Relaxed surfaces of ScSbS3 (Pnma)

Miller indices refer to the conventional cell with roughly a = 9.3 Å, b = 3.8 Å, c = 13.2 Å. A slab's termination, or an adsorbate's site, needn't be the most stable one. Unless it was free, the lattice is the bulk crystal's, which may come from another functional.

A (001) slab with H added as an adsorbate (1 H, 24 S, 8 Sb and 8 Sc atoms, net moment 1 μB), relaxed in r2SCAN+rVV10 with the first 20 atoms held:
41
Lattice="7.4983 0 0 0 9.3797 0 0 0 26.9811" pbc="T T F"
S 0.937 7.628 6.166
S 4.686 7.628 6.166
Sb 2.812 9.044 7.158
Sb 6.561 9.044 7.158
S 2.812 4.639 7.409
S 6.561 4.639 7.409
Sc 0.937 6.061 8.289
Sc 4.686 6.061 8.289
S 0.937 1.499 8.833
S 4.686 1.499 8.833
S 2.812 7.753 9.23
S 6.561 7.753 9.23
Sc 2.812 3.256 9.459
Sc 6.561 3.256 9.459
S 0.937 4.67 10.424
S 4.686 4.67 10.424
Sb 0.937 0.393 11.148
Sb 4.686 0.393 11.148
S 2.812 1.956 11.799
S 6.561 1.956 11.799
S 2.8 6.642 12.658
S 6.557 6.636 12.666
Sb 0.931 5.084 13.34
Sb 4.683 5.091 13.337
S 0.945 9.374 14.083
S 4.698 9.368 14.06
Sc 2.82 7.918 14.996
Sc 6.565 7.929 15.01
S 6.618 3.021 15.31
S 2.813 3.018 15.397
S 0.923 6.192 15.628
S 4.673 6.187 15.632
Sc 0.973 1.293 16.248
Sc 4.73 1.331 16.215
S 2.873 9.234 17.078
S 6.582 9.266 17.101
Sb 6.593 4.421 17.291
Sb 2.851 4.161 17.549
S 4.837 2.905 18.374
S 1.345 2.483 18.726
H 2.328 1.616 19.08

A (001) slab with H added as an adsorbate (1 H, 24 S, 8 Sb and 8 Sc atoms), relaxed in r2SCAN+rVV10 with the first 20 atoms held:
41
Lattice="7.4983 0 0 0 9.3797 0 0 0 26.9811" pbc="T T F"
S 0.937 7.628 6.166
S 4.686 7.628 6.166
Sb 2.812 9.044 7.158
Sb 6.561 9.044 7.158
S 2.812 4.639 7.409
S 6.561 4.639 7.409
Sc 0.937 6.061 8.289
Sc 4.686 6.061 8.289
S 0.937 1.499 8.833
S 4.686 1.499 8.833
S 2.812 7.753 9.23
S 6.561 7.753 9.23
Sc 2.812 3.256 9.459
Sc 6.561 3.256 9.459
S 0.937 4.67 10.424
S 4.686 4.67 10.424
Sb 0.937 0.393 11.148
Sb 4.686 0.393 11.148
S 2.812 1.956 11.799
S 6.561 1.956 11.799
S 2.809 6.675 12.598
S 6.56 6.736 12.639
Sb 0.904 5.13 13.156
Sb 4.714 5.131 13.155
S 0.961 9.361 14.138
S 4.66 9.36 14.133
Sc 2.81 7.795 14.906
Sc 6.559 7.914 15.035
S 2.807 2.955 15.298
S 6.559 3.053 15.275
S 0.937 6.147 15.615
S 4.681 6.148 15.615
Sc 0.831 1.428 16.203
Sc 4.784 1.427 16.198
S 2.808 9.288 17.087
S 6.555 9.299 17.127
Sb 2.809 4.339 17.292
Sb 6.558 4.354 17.344
S 4.684 2.948 18.341
S 0.934 2.95 18.344
H 2.826 8.804 18.34

A (001) slab with H added as an adsorbate (1 H, 24 S, 8 Sb and 8 Sc atoms), relaxed in r2SCAN+rVV10 with the first 20 atoms held:
41
Lattice="7.4983 0 0 0 9.3797 0 0 0 26.9811" pbc="T T F"
S 0.937 7.628 6.166
S 4.686 7.628 6.166
Sb 2.812 9.044 7.158
Sb 6.561 9.044 7.158
S 2.812 4.639 7.409
S 6.561 4.639 7.409
Sc 0.937 6.061 8.289
Sc 4.686 6.061 8.289
S 0.937 1.499 8.833
S 4.686 1.499 8.833
S 2.812 7.753 9.23
S 6.561 7.753 9.23
Sc 2.812 3.256 9.459
Sc 6.561 3.256 9.459
S 0.937 4.67 10.424
S 4.686 4.67 10.424
Sb 0.937 0.393 11.148
Sb 4.686 0.393 11.148
S 2.812 1.956 11.799
S 6.561 1.956 11.799
S 2.854 6.589 12.765
S 6.515 6.592 12.759
Sb 4.69 4.884 12.894
Sb 0.934 5.079 13.423
S 0.932 9.376 14.075
S 4.68 9.359 14.097
Sc 2.779 7.966 15.045
Sc 6.583 7.964 15.045
S 2.81 3.069 15.372
S 6.549 3.07 15.373
S 0.931 6.195 15.7
S 4.681 6.333 16.066
Sc 0.933 1.371 16.236
Sc 4.681 1.358 16.239
S 2.8 9.31 17.118
S 6.562 9.311 17.115
H 4.687 7.058 17.203
Sb 2.78 4.258 17.49
Sb 6.583 4.26 17.49
S 0.931 2.804 18.447
S 4.68 2.866 18.437

A (001) slab (24 S, 8 Sb and 8 Sc atoms), relaxed in HSE06+D4 with the first 20 atoms held:
40
Lattice="7.4983 0 0 0 9.3797 0 0 0 26.9811" pbc="T T F"
S 0.937 7.628 6.166
S 4.686 7.628 6.166
Sb 2.812 9.044 7.158
Sb 6.561 9.044 7.158
S 2.812 4.639 7.409
S 6.561 4.639 7.409
Sc 0.937 6.061 8.289
Sc 4.686 6.061 8.289
S 0.937 1.499 8.833
S 4.686 1.499 8.833
S 2.812 7.753 9.23
S 6.561 7.753 9.23
Sc 2.812 3.256 9.459
Sc 6.561 3.256 9.459
S 0.937 4.67 10.424
S 4.686 4.67 10.424
Sb 0.937 0.393 11.148
Sb 4.686 0.393 11.148
S 2.812 1.956 11.799
S 6.561 1.956 11.799
S 2.812 6.643 12.631
S 6.561 6.643 12.631
Sb 0.937 5.094 13.27
Sb 4.686 5.094 13.27
S 0.937 9.347 13.972
S 4.686 9.347 13.972
Sc 2.812 7.953 14.941
Sc 6.561 7.953 14.941
S 2.812 3.098 15.119
S 6.561 3.098 15.119
S 0.937 6.207 15.568
S 4.686 6.207 15.568
Sc 0.937 1.407 16.059
Sc 4.686 1.407 16.059
S 2.812 0.004 16.949
S 6.561 0.004 16.949
Sb 2.812 4.377 17.185
Sb 6.561 4.377 17.185
S 0.937 2.969 18.155
S 4.686 2.969 18.155

A (001) slab with H added as an adsorbate (1 H, 24 S, 8 Sb and 8 Sc atoms), relaxed in HSE06+D4 with the first 20 atoms held:
41
Lattice="7.4983 0 0 0 9.3797 0 0 0 26.9811" pbc="T T F"
S 0.937 7.628 6.166
S 4.686 7.628 6.166
Sb 2.812 9.044 7.158
Sb 6.561 9.044 7.158
S 2.812 4.639 7.409
S 6.561 4.639 7.409
Sc 0.937 6.061 8.289
Sc 4.686 6.061 8.289
S 0.937 1.499 8.833
S 4.686 1.499 8.833
S 2.812 7.753 9.23
S 6.561 7.753 9.23
Sc 2.812 3.256 9.459
Sc 6.561 3.256 9.459
S 0.937 4.67 10.424
S 4.686 4.67 10.424
Sb 0.937 0.393 11.148
Sb 4.686 0.393 11.148
S 2.812 1.956 11.799
S 6.561 1.956 11.799
S 6.563 6.906 12.549
S 2.815 6.629 12.575
Sb 0.77 5.244 13.1
Sb 4.858 5.244 13.1
S 0.979 0.02 14.064
S 4.651 0.02 14.071
Sc 2.814 7.796 14.802
Sc 6.566 7.992 14.982
S 2.818 3.039 15.143
S 6.564 3.111 15.191
S 0.907 6.223 15.56
S 4.725 6.224 15.56
Sc 0.849 1.515 16.083
Sc 4.786 1.515 16.09
S 6.569 0.037 17.025
S 2.815 9.366 16.952
Sb 2.817 4.414 17.135
Sb 6.567 4.411 17.233
S 0.977 3.028 18.199
S 4.655 3.03 18.202
H 2.797 8.978 18.235

A (001) slab with H added as an adsorbate (1 H, 24 S, 8 Sb and 8 Sc atoms, net moment 1 μB), relaxed in HSE06+D4 with the first 20 atoms held:
41
Lattice="7.4983 0 0 0 9.3797 0 0 0 26.9811" pbc="T T F"
S 0.937 7.628 6.166
S 4.686 7.628 6.166
Sb 2.812 9.044 7.158
Sb 6.561 9.044 7.158
S 2.812 4.639 7.409
S 6.561 4.639 7.409
Sc 0.937 6.061 8.289
Sc 4.686 6.061 8.289
S 0.937 1.499 8.833
S 4.686 1.499 8.833
S 2.812 7.753 9.23
S 6.561 7.753 9.23
Sc 2.812 3.256 9.459
Sc 6.561 3.256 9.459
S 0.937 4.67 10.424
S 4.686 4.67 10.424
Sb 0.937 0.393 11.148
Sb 4.686 0.393 11.148
S 2.812 1.956 11.799
S 6.561 1.956 11.799
S 2.794 6.622 12.609
S 6.547 6.62 12.623
Sb 0.922 5.082 13.274
Sb 4.673 5.085 13.278
S 4.691 9.344 13.974
S 0.933 9.355 13.996
Sc 2.806 7.916 14.914
Sc 6.558 7.924 14.936
S 2.804 3.048 15.237
S 6.607 3.053 15.172
S 0.917 6.204 15.553
S 4.658 6.2 15.558
Sc 0.961 1.332 16.111
Sc 4.717 1.361 16.073
S 2.862 9.29 16.951
S 6.573 9.325 16.978
Sb 6.585 4.423 17.164
Sb 2.854 4.21 17.365
S 4.81 2.939 18.207
S 1.351 2.54 18.547
H 2.329 1.679 18.92
